Relaxed surfaces of CrP4 (C2/c)

Miller indices refer to the conventional cell with roughly a = 5.1 Å, b = 10.6 Å, c = 5.7 Å, beta = 110.5°. A slab's termination, or an adsorbate's site, needn't be the most stable one. Unless it was free, the lattice is the bulk crystal's, which may come from another functional.

A (13-1) slab (8 Cr and 32 P atoms), relaxed in PBEsol:
40
Lattice="6.1799 0 0 2.1657 8.4764 0 0 0 24.0638" pbc="T T F"
P 4.985 4.575 7.03
P 3.021 1.951 7.496
P 1.933 5.096 7.527
P 3.634 7.593 7.688
Cr 0.864 1.188 7.889
P 6.628 3.52 8.009
P 5.466 6.487 8.109
Cr 7.662 7.272 8.176
P 4.824 0.945 8.316
P 3.491 3.894 8.509
P 1.393 1.208 9.974
P 6.193 4.134 10.136
P 7.922 7.032 10.311
P 4.483 1.624 10.436
Cr 5.698 6.302 10.444
P 3.029 0.022 10.847
Cr 3.98 3.812 10.819
P 1.759 3.122 11.045
P 3.513 5.988 11.133
P 6.095 0.481 11.445
P 6.264 6.205 12.619
P 2.666 0.698 12.931
P 4.421 3.564 13.019
Cr 2.2 2.875 13.244
P 3.151 6.665 13.216
Cr 0.481 0.385 13.62
P 1.697 5.063 13.628
P 6.604 8.13 13.753
P 6.167 2.552 13.927
P 4.787 5.478 14.089
P 2.689 2.792 15.555
P 7.536 5.742 15.748
Cr 6.864 7.891 15.888
P 0.714 0.199 15.955
P 5.731 3.166 16.055
Cr 5.316 5.498 16.175
P 4.711 7.569 16.376
P 4.247 1.59 16.537
P 3.159 4.736 16.568
P 1.195 2.111 17.033

A (001) slab (6 Cr and 24 P atoms), relaxed in PBEsol:
30
Lattice="5.1478 0 0 -2.5739 5.3233 0 0 0 28.2734" pbc="T T F"
P 1.886 2.28 7.034
P -0.604 4.414 7.234
P 4.002 2.28 7.666
Cr 0.489 0.612 7.766
P 1.505 4.311 7.862
P 1.064 0.911 9.842
P 3.589 2.961 9.766
Cr 2.079 4.646 10.186
P 0.559 3.001 10.452
P 3.133 0.934 10.577
P 2.672 4.35 12.398
P 0.061 2.309 12.49
Cr 3.7 0.624 12.825
P 2.181 2.305 13.124
P -0.421 4.359 13.216
P 4.272 0.964 15.057
P 1.671 3.019 15.149
Cr 0.151 4.699 15.448
P -1.357 3.014 15.783
P 1.179 0.974 15.875
P 0.718 4.39 17.696
P 3.292 2.323 17.822
Cr 1.772 0.678 18.088
P 2.788 4.413 18.431
P 0.262 2.362 18.507
P 2.347 1.012 20.412
Cr -1.786 4.711 20.507
P -0.151 3.043 20.607
P 4.456 0.909 21.039
P 1.966 3.043 21.24

A (110) slab (6 Cr and 24 P atoms), relaxed in PBEsol:
30
Lattice="5.6227 0 0 0.8859 5.8462 0 0 0 27.3831" pbc="T T F"
P 4.416 1.937 7.544
P 2.548 0.799 7.747
P 1.337 3.465 8.311
P 3.953 4.728 8.989
Cr 0.515 1.45 9.089
P 6.103 5.203 9.378
Cr 3.169 2.498 9.482
P 2.298 0.541 10.222
P 5.096 2.34 10.824
P 2.34 3.55 11.409
P 5.897 4.336 11.46
P 3.181 5.469 12.174
P 5.132 1.427 12.875
P 2.206 2.645 13.441
Cr 5.117 5.276 13.405
P 4.303 3.201 13.942
Cr 1.392 0.57 13.978
P 1.377 4.42 14.508
P 3.327 0.377 15.209
P 0.611 1.511 15.923
P 4.169 2.296 15.974
P 1.412 3.506 16.56
P 4.211 5.305 17.161
Cr 3.34 3.348 17.901
P 0.406 0.643 18.005
Cr 5.994 4.396 18.294
P 2.555 1.118 18.394
P 5.172 2.381 19.072
P 3.96 5.047 19.636
P 2.093 3.909 19.839

A (131) slab (10 Cr and 40 P atoms), relaxed in PBEsol:
50
Lattice="7.5243 0 0 3.1027 8.2711 0 0 0 25.3787" pbc="T T F"
P 8.041 2.631 7.065
P 5.443 8.163 7.225
P 6.086 1.491 7.307
P 3.736 6.796 7.355
Cr 6.082 6.194 8.083
P 7.626 4.393 8.38
Cr 4.136 4.836 8.449
P 1.724 1.522 8.633
P 6.891 0.026 8.831
P 5.048 2.85 8.79
P 7.935 7.289 9.311
P 2.116 4.575 9.483
P 6.91 3.011 9.986
P 5.213 5.841 10.012
Cr 3.112 2.606 10.096
Cr 0.457 1.113 10.558
P 4.21 0.692 10.652
P 8.894 6.073 10.952
P 4.507 7.464 11.246
P 6.291 4.558 11.401
P 4.325 3.565 11.811
P 6.07 0.848 11.881
P 1.769 2.242 11.997
P 6.488 7.607 12.247
Cr 10.136 7.183 12.51
Cr 7.578 5.66 12.869
P 3.702 5.236 13.132
P 5.318 2.33 13.381
P 8.542 3.725 13.498
P 2.763 1.008 13.568
P 0.797 0.014 13.978
P 5.683 5.38 14.133
P 8.82 6.771 14.426
P 2.877 3.88 14.727
Cr 6.631 3.459 14.821
Cr 3.975 1.966 15.283
P 7.701 1.561 15.393
P 4.977 7.003 15.366
P 8.074 8.269 15.896
P 2.255 5.554 16.067
P 7.72 4.546 16.548
P 2.039 1.722 16.589
P 5.363 3.05 16.745
Cr 6.054 8.007 16.93
P 6.986 0.18 16.998
Cr 4.108 6.65 17.296
P 6.454 6.047 18.024
P 8.526 3.081 18.071
P 4.747 4.68 18.154
P 6.571 1.941 18.314

A (22-1) slab (10 Cr and 40 P atoms), relaxed in PBEsol:
50
Lattice="5.9129 0 0 0.5561 10.6208 0 0 0 25.4348" pbc="T T F"
P 4.288 3.349 7.231
P 4.525 9.992 7.501
P 2.74 6.338 7.765
Cr 2.183 4.247 7.973
P 0.509 8.965 8.003
P 2.113 1.969 8.241
P 5.901 4.402 8.428
Cr 0.645 6.69 8.488
P 4.222 1.402 8.55
P 4.399 7.088 8.996
P 3.534 9.133 9.329
P 1.273 0.976 9.981
P 3.051 4.348 9.959
Cr 1.34 9.327 10.072
P 5.114 3.574 10.332
P 1.399 7.023 10.502
Cr 5.107 1.296 10.743
P 5.135 9.652 10.799
P 3.476 6.299 10.895
P 2.938 1.52 11.388
P 2.101 3.524 11.777
P 2.191 9.404 12.204
P 0.492 6.023 12.274
Cr 5.837 3.756 12.433
P 4.265 8.681 12.593
P 5.876 1.438 12.842
Cr 4.304 6.363 13.002
P 2.037 0.715 13.23
P 3.737 4.096 13.161
P 2.127 6.594 13.658
P 1.29 8.599 14.046
P 0.752 3.82 14.54
P 5.006 0.467 14.635
Cr 5.034 8.823 14.692
P 2.83 3.096 14.933
P 5.027 6.545 15.103
Cr 2.888 0.792 15.363
P 1.177 5.771 15.476
P 2.955 9.143 15.454
P 0.694 0.986 16.106
P 5.742 3.031 16.439
Cr 3.583 3.429 16.947
P 5.919 8.717 16.884
P 4.24 5.717 17.006
P 2.115 8.15 17.194
P 3.719 1.154 17.431
Cr 2.045 5.872 17.462
P 1.489 3.781 17.67
P 5.616 0.126 17.934
P 5.853 6.77 18.204

A (151) slab (12 Cr and 48 P atoms), relaxed in PBEsol:
60
Lattice="8.8339 0 0 1.4848 9.3534 0 0 0 26.1832" pbc="T T F"
P 7.853 8.125 7.698
P 0.815 0.123 7.796
P 9.504 6.72 7.985
P 8.433 4.933 8.539
P 1.278 3.525 8.743
Cr 2.491 7.572 8.931
Cr 7.639 0.244 8.952
P 6.511 7.124 9.1
P 3.893 9.328 9.521
P 5.173 4.224 9.551
P 8.78 2.042 9.741
P 3.48 5.642 9.665
P 4.21 2.422 10.234
Cr 7.01 5.339 10.341
P 5.965 1.023 10.399
P 9.813 8.142 10.421
Cr 4.772 7.379 10.473
P 2.06 4.318 10.692
P 1.541 1.299 11.098
P 7.955 3.405 11.282
P 8.537 6.652 11.446
P 6.129 8.902 11.475
P 5.557 5.774 12.001
Cr 2.915 2.761 12.188
P 1.74 9.236 12.184
P 6.762 1.893 12.324
Cr 9.436 4.754 12.346
P 3.379 7.744 12.317
P 7.699 8.15 12.858
P 3.848 0.865 13.09
P 4.407 4.194 13.093
P 2.04 6.262 13.325
Cr 7.652 0.305 13.837
P 1.493 3.166 13.859
P 6.36 6.668 13.867
Cr 5.34 2.298 13.995
P 7.999 5.176 13.999
P 4.183 8.638 14.182
P 3.611 5.51 14.708
P 10.037 7.761 14.738
P 0.3 1.654 14.901
P 6.714 3.76 15.085
P 6.195 0.741 15.491
Cr 4.968 7.033 15.71
P 2.29 4.036 15.784
P 8.76 6.27 15.762
Cr 2.73 9.073 15.842
P 4.045 2.637 15.949
P 8.309 3.017 16.442
P 6.259 8.771 16.518
P 3.082 0.835 16.632
P 5.846 5.084 16.662
P 3.228 7.289 17.084
Cr 9.45 4.815 17.232
Cr 7.249 6.841 17.252
P 6.977 1.534 17.44
P 8.656 0.126 17.645
P 9.069 7.692 18.198
P 7.44 4.936 18.387
P 1.887 6.288 18.485

A (021) slab (6 Cr and 24 P atoms), relaxed in PBEsol:
30
Lattice="5.1478 0 0 0.6387 7.4971 0 0 0 25.575" pbc="T T F"
P 0.343 1.772 7.17
P 4.766 3.755 7.847
P 2.273 1.801 8.089
P 1.474 4.481 8.598
Cr 4.036 0.681 8.655
P 1.022 6.509 9.38
Cr 3.075 3.304 9.543
P 3.173 7.019 9.837
P 4.615 1.889 10.41
P 3.638 5.107 10.858
P 1.544 2.469 10.991
P 0.551 5.661 11.425
P 1.997 0.461 11.827
P 4.116 0.917 12.323
Cr 2.091 4.285 12.319
P 3.606 2.863 13.252
Cr 1.121 6.992 13.256
P 0.577 3.318 13.748
P 2.662 5.616 14.15
P 1.03 1.311 14.584
P 4.722 6.17 14.717
P 3.107 1.891 15.165
P 5.188 4.258 15.738
Cr 4.647 0.476 16.032
P 2.191 4.767 16.195
Cr 3.686 3.099 16.92
P 1.739 6.796 16.977
P 0.301 1.979 17.487
P 2.955 0.025 17.728
P 2.231 2.008 18.405

A (041) slab (10 Cr and 40 P atoms), relaxed in PBEsol:
50
Lattice="5.1478 0 0 -1.2964 11.8244 0 0 0 27.0566" pbc="T T F"
P -0.994 11.412 7.125
P 4.828 1.652 7.686
P 1.37 2.949 7.914
P 0.979 11.635 7.936
Cr 2.697 10.596 8.791
Cr 3.034 1.627 8.947
P 2.935 5.851 9.079
P 3.622 3.766 9.648
P -0.4 6.848 9.71
P 0.627 4.008 9.78
P -0.936 9.063 9.933
P 4.562 0.428 10.148
P 1.211 9.703 10.244
P 1.52 1.077 10.541
Cr 1.286 5.944 10.781
Cr 2.119 3.162 11.245
P 1.65 8.083 11.754
P 0.7 11.209 11.868
P 3.691 8.946 12.162
P 2.767 5.125 12.298
P 2.806 11.799 12.257
P 3.585 2.11 12.616
P -0.282 5.965 12.587
P 0.569 2.706 12.873
Cr -0.777 10.72 13.482
Cr 0.119 8.215 13.575
P 0.07 4.404 14.184
P 2.202 5 14.44
P 0.921 1.146 14.469
P 3.02 1.985 14.758
P 1.684 7.136 14.8
P 0.799 9.988 14.895
P 3.79 7.726 15.188
P 2.84 10.852 15.302
Cr 3.668 3.948 15.811
Cr 4.501 1.166 16.276
P 4.266 6.034 16.516
P 3.279 9.232 16.812
P 1.225 6.683 16.908
P 0.278 9.872 17.124
P 1.038 0.263 17.346
P 0.012 3.103 17.276
P 2.165 3.344 17.409
P 2.852 1.259 17.977
Cr 2.753 5.483 18.11
Cr 1.793 8.338 18.265
P 4.417 4.161 19.142
P 3.511 7.3 19.121
P 0.959 5.458 19.371
P 0.336 7.523 19.931

A (041) slab (16 Cr and 64 P atoms), relaxed in PBEsol:
80
Lattice="5.1478 0 0 -1.2964 11.8244 0 0 0 34.1865" pbc="T T F"
P -1 11.632 7.12
P 4.828 1.869 7.718
P 1.368 3.177 7.942
P 0.981 11.819 7.916
Cr 2.692 10.745 8.761
Cr 3.03 1.799 8.965
P 2.861 6.025 9.216
P 3.588 3.935 9.697
P 0.599 4.181 9.848
P -0.459 6.975 9.835
P -0.927 9.201 9.907
P 4.552 0.546 10.13
P 1.228 9.85 10.209
P 1.509 1.191 10.533
Cr 1.185 6.134 11.054
Cr 2.094 3.286 11.253
P 1.708 8.293 11.752
P 0.686 11.314 11.854
P 3.766 9.023 12.141
P 4.087 0.085 12.234
P 2.703 5.141 12.434
P 3.595 2.212 12.557
P -0.359 5.851 12.723
P 0.57 2.778 12.82
Cr 0.163 8.019 13.441
Cr -0.818 10.878 13.527
P 1.055 1.205 14.301
P 0.067 4.31 14.313
P 2.191 4.869 14.584
P 3.107 1.946 14.688
P 1.672 7.001 14.826
P 0.733 9.846 14.774
P 3.797 7.533 15.089
P 2.792 10.559 15.145
Cr 4.66 0.884 15.903
Cr 3.696 3.826 15.959
P 4.271 5.984 16.632
P 3.282 9.011 16.657
P 0.249 9.564 16.937
P 1.189 6.694 16.984
P 0.088 2.734 17.202
P -0.268 11.688 17.25
P 3.144 0.417 17.53
P 2.154 3.444 17.555
Cr 2.729 5.602 18.228
Cr 1.765 8.544 18.284
P 2.337 10.694 19.042
P 2.628 1.895 19.097
P 4.753 2.427 19.36
P -0.752 11.406 19.412
P 3.318 7.482 19.499
P 4.234 4.559 19.603
P 1.211 5.118 19.873
P 0.222 8.223 19.885
Cr 1.114 1.409 20.746
Cr 0.799 10.374 20.659
P 0.708 6.65 21.366
P 1.636 3.577 21.463
P 2.831 7.216 21.629
P 3.722 4.286 21.753
P 2.659 0.405 22.045
P 2.338 9.342 21.952
P -0.705 9.939 22.332
P 4.717 1.135 22.434
Cr 4.331 6.142 22.933
Cr 0.092 3.294 23.133
P -0.231 8.236 23.653
P -1.247 11.402 23.978
P 1.873 8.882 24.057
P 2.204 0.227 24.28
P 0.678 5.247 24.338
P 1.737 2.453 24.351
P 2.838 5.493 24.49
P 3.564 3.403 24.971
Cr 3.395 7.629 25.221
Cr 2.437 10.507 25.425
P -0.09 6.251 26.245
P -1 9.433 26.271
P 1.597 7.559 26.469
P 0.981 9.62 27.067

A (130) slab (8 Cr and 32 P atoms), relaxed in PBEsol:
40
Lattice="5.6227 0 0 2.6576 8.9944 0 0 0 25.9702" pbc="T T F"
P 6.823 8.795 7.498
P 6.529 5.527 7.986
P 3.187 3.099 8.385
Cr 2.392 7.179 8.423
P 0.406 0.433 8.617
P 4.449 6.066 8.633
P 1.077 3.538 8.857
Cr 4.971 8.207 9.187
P 3.073 1.313 9.702
P 4.112 4.355 10
P 6.842 7.287 10.29
P 5.153 1.444 10.438
Cr 5.979 3.481 11.084
P 4.14 8.129 11.289
P 2.272 2.281 11.541
P 6.878 5.488 11.588
P 7.669 8.713 11.795
Cr 3.175 4.275 12.061
P 3.993 6.334 12.607
P 2.324 0.502 12.846
P 5.07 3.394 13.124
P 6.059 6.556 13.364
Cr 6.877 8.615 13.909
P 2.384 4.178 14.176
P 5.123 1.615 14.429
P 3.174 7.403 14.382
P 5.912 4.761 14.681
Cr 1.416 0.415 14.886
P 2.242 2.452 15.533
P 3.21 5.604 15.681
P 5.941 8.535 15.971
P 4.321 2.583 16.268
Cr 5.081 4.683 16.784
P 0.695 0.357 17.113
P 5.603 6.825 17.337
P 1.366 3.463 17.353
Cr 2.038 5.711 17.547
P 4.208 0.797 17.585
P 3.523 7.364 17.985
P 3.229 4.095 18.472

A (11-1) slab (6 Cr and 24 P atoms), relaxed in PBEsol:
30
Lattice="5.9129 0 0 1.3985 6.0195 0 0 0 25.3724" pbc="T T F"
P 4.305 4.47 7.044
P 2.06 2.631 7.214
P 4.179 2.316 7.592
Cr 2.177 4.881 8.037
P 1.312 1.002 8.501
P 5.916 4.915 8.523
Cr 5.085 1.062 9.3
P 5.132 3.373 9.926
P 3.022 4.179 9.875
P 2.943 1.006 10.032
P 2.119 2.686 11.217
P 5.859 0.426 11.357
P 3.426 5.618 11.469
Cr 5.855 2.7 11.901
P 6.388 4.871 12.649
P 3.753 2.715 12.723
Cr 4.286 4.885 13.471
P 0.802 1.968 13.903
P 2.884 1.14 14.016
P 2.109 4.899 14.155
P 5.799 0.559 15.34
P 5.009 4.212 15.446
P 1.206 3.407 15.497
Cr 3.657 0.504 16.073
P 4.225 2.671 16.849
P 1.518 0.564 16.871
Cr 2.051 2.705 17.336
P 5.962 5.27 17.78
P 2.168 4.954 18.159
P 5.836 3.115 18.329

A (12-1) slab (14 Cr and 56 P atoms), relaxed in PBEsol:
70
Lattice="6.1799 0 0 0.8276 13.8095 0 0 0 25.956" pbc="T T F"
P 5.283 10.052 7.032
P 2.991 11.787 7.382
Cr 3.071 9.416 7.653
P 4.995 4.314 7.839
P 3.665 7.367 7.874
P 5.137 12.022 7.953
P 0.878 9.317 8.111
P 1.935 4.93 8.258
Cr 1.496 7.157 8.431
P 5.484 6.389 8.544
P 3.01 1.853 8.76
P 0.448 3.463 9.016
P 2.188 12.803 9.193
Cr 0.831 1.173 9.296
P 3.502 3.933 9.422
P 3.576 9.87 9.706
P 4.795 1.036 9.805
Cr 6.136 12.635 9.941
P 6.676 10.42 10.035
P 3.877 11.984 10.387
P 1.756 7.358 10.569
P 5.231 8.921 10.8
Cr 5.727 6.69 10.85
P 6.202 4.501 10.978
P 1.394 1.577 11.326
P 2.084 9.476 11.255
P 3.534 6.516 11.579
Cr 3.985 4.326 11.704
P 4.489 2.099 11.752
P 1.766 3.665 12.044
P 6.596 12.882 12.17
P 3.029 0.622 12.474
Cr 4.387 12.204 12.522
P 4.854 9.998 12.701
P 6.108 1.161 12.93
P 6.252 7.047 13.026
P 2.154 12.02 13.255
Cr 2.62 9.813 13.434
P 3.151 7.586 13.482
P 6.591 9.136 13.786
P 4.414 4.543 13.912
P 1.691 6.109 14.204
Cr 2.195 3.882 14.252
P 2.645 1.692 14.377
P 4.785 6.631 14.63
P 4.923 12.541 14.701
P 6.158 3.707 14.978
Cr 0.453 1.518 15.106
P 1.776 13.097 15.156
P 4.424 0.85 15.387
P 3.13 10.033 15.569
P 6.511 11.597 15.921
Cr 0.872 9.383 16.015
P 1.385 7.172 16.151
P 3.431 12.148 16.25
P 2.678 4.275 16.534
Cr 5.349 7.035 16.66
P 4.819 9.215 16.763
P 5.732 4.745 16.94
P 3.17 6.355 17.196
P 0.696 1.819 17.412
Cr 4.684 1.051 17.525
P 4.245 3.279 17.698
P 6.129 12.7 17.845
P 1.87 9.996 18.003
P 2.515 0.841 18.082
P 1.185 3.894 18.117
Cr 3.937 12.601 18.303
P 4.017 10.231 18.574
P 1.725 11.966 18.924
